Relaxed crystal structures

EuSn (Cmcm), relaxed in r2SCAN:
{"group": "Cmcm", "cell": {"a": 4.908, "b": 11.826, "c": 4.443}, "sites": [["Eu", "4c", 0, 0.1352, 0.25], ["Sn", "4c", 0, 0.4185, 0.25]]}

EuPtSn (Pnma), relaxed in r2SCAN:
{"group": "Pnma", "cell": {"a": 7.502, "b": 4.68, "c": 7.977}, "sites": [["Eu", "4c", 0.0199, 0.25, 0.6879], ["Pt", "4c", 0.2933, 0.25, 0.4], ["Sn", "4c", 0.1679, 0.25, 0.0779]]}

EuPtTlSn (Cmc21), relaxed in r2SCAN:
{"group": "Cmc2_1", "cell": {"a": 4.51, "b": 11.331, "c": 7.616}, "sites": [["Eu", "4a", 0, 0.4316, 0.25], ["Pt", "4a", 0, 0.7092, 0.2331], ["Sn", "4a", 0, 0.1599, 0.0401], ["Tl", "4a", 0, 0.1272, 0.4449]]}

Eu2IrSn (R3m), relaxed in r2SCAN:
{"group": "R3m", "cell": {"a": 4.764, "c": 15.641}, "sites": [["Ir", "3a", 0, 0, 0], ["Eu", "3a", 0, 0, 0.222], ["Eu", "3a", 0, 0, 0.4342], ["Sn", "3a", 0, 0, 0.6654]]}

NaEuSnBi (Amm2), relaxed in r2SCAN:
{"group": "Amm2", "cell": {"a": 4.428, "b": 4.994, "c": 11.697}, "sites": [["Eu", "2a", 0, 0, 0.138], ["Sn", "2a", 0, 0, 0.4202], ["Bi", "2b", 0.5, 0, 0.5985], ["Na", "2b", 0.5, 0, 0.8754]]}

Eu2Ir2HgSn3 (Cm), relaxed in r2SCAN:
{"group": "Cm", "cell": {"a": 10.978, "b": 4.376, "c": 7.679, "beta": 90.59}, "sites": [["Eu", "2a", 0.435, 0, 0.25], ["Eu", "2a", 0.5653, 0, 0.7447], ["Ir", "2a", 0.7176, 0, 0.228], ["Ir", "2a", 0.2898, 0, 0.7487], ["Sn", "2a", 0.1514, 0, 0.0477], ["Sn", "2a", 0.8379, 0, 0.5397], ["Sn", "2a", 0.8554, 0, 0.9395], ["Hg", "2a", 0.1287, 0, 0.4486]]}

EuIrGaSn (Amm2), relaxed in LDA:
{"group": "Amm2", "cell": {"a": 7.218, "b": 4.226, "c": 10.57}, "sites": [["Eu", "2a", 0, 0, 0.433], ["Eu", "2b", 0.5, 0, 0.5686], ["Ir", "2a", 0, 0, 0.7255], ["Ir", "2b", 0.5, 0, 0.3006], ["Sn", "4c", 0.2047, 0, 0.1477], ["Ga", "4c", 0.3069, 0, 0.8515]]}

EuIrGaSn (Cmc21), relaxed in LDA:
{"group": "Cmc2_1", "cell": {"a": 4.277, "b": 10.541, "c": 7.098}, "sites": [["Eu", "4a", 0, 0.4264, 0.25], ["Ir", "4a", 0, 0.7093, 0.2716], ["Sn", "4a", 0, 0.1336, 0.0669], ["Ga", "4a", 0, 0.158, 0.4647]]}

EuIrGaSn (C2/m), relaxed in LDA:
{"group": "C2/m", "cell": {"a": 10.648, "b": 4.201, "c": 7.216, "beta": 89.62}, "sites": [["Eu", "4i", 0.4322, 0, 0.2725], ["Ir", "4i", 0.7129, 0, 0.2613], ["Sn", "4i", 0.142, 0, 0.05], ["Ga", "4i", 0.1552, 0, 0.4476]]}

EuIrSn2 (Cmcm), relaxed in LDA:
{"group": "Cmcm", "cell": {"a": 4.328, "b": 10.849, "c": 7.379}, "sites": [["Eu", "4c", 0, 0.431, 0.25], ["Ir", "4c", 0, 0.7098, 0.25], ["Sn", "8f", 0, 0.1437, 0.0467]]}

Eu2Ir2GaSn3 (Cm), relaxed in LDA:
{"group": "Cm", "cell": {"a": 10.781, "b": 4.276, "c": 7.257, "beta": 89.89}, "sites": [["Eu", "2a", 0.431, 0, 0.256], ["Eu", "2a", 0.5696, 0, 0.7343], ["Ir", "2a", 0.7053, 0, 0.262], ["Ir", "2a", 0.2817, 0, 0.7509], ["Sn", "2a", 0.1372, 0, 0.0554], ["Sn", "2a", 0.8581, 0, 0.5501], ["Sn", "2a", 0.8518, 0, 0.9582], ["Ga", "2a", 0.1554, 0, 0.4509]]}

EuIrGaSn (Amm2), relaxed in r2SCAN:
{"group": "Amm2", "cell": {"a": 7.373, "b": 4.268, "c": 11.069}, "sites": [["Eu", "2a", 0, 0, 0.433], ["Eu", "2b", 0.5, 0, 0.5565], ["Ir", "2a", 0, 0, 0.7235], ["Ir", "2b", 0.5, 0, 0.2937], ["Sn", "4c", 0.2036, 0, 0.1511], ["Ga", "4c", 0.3091, 0, 0.8371]]}
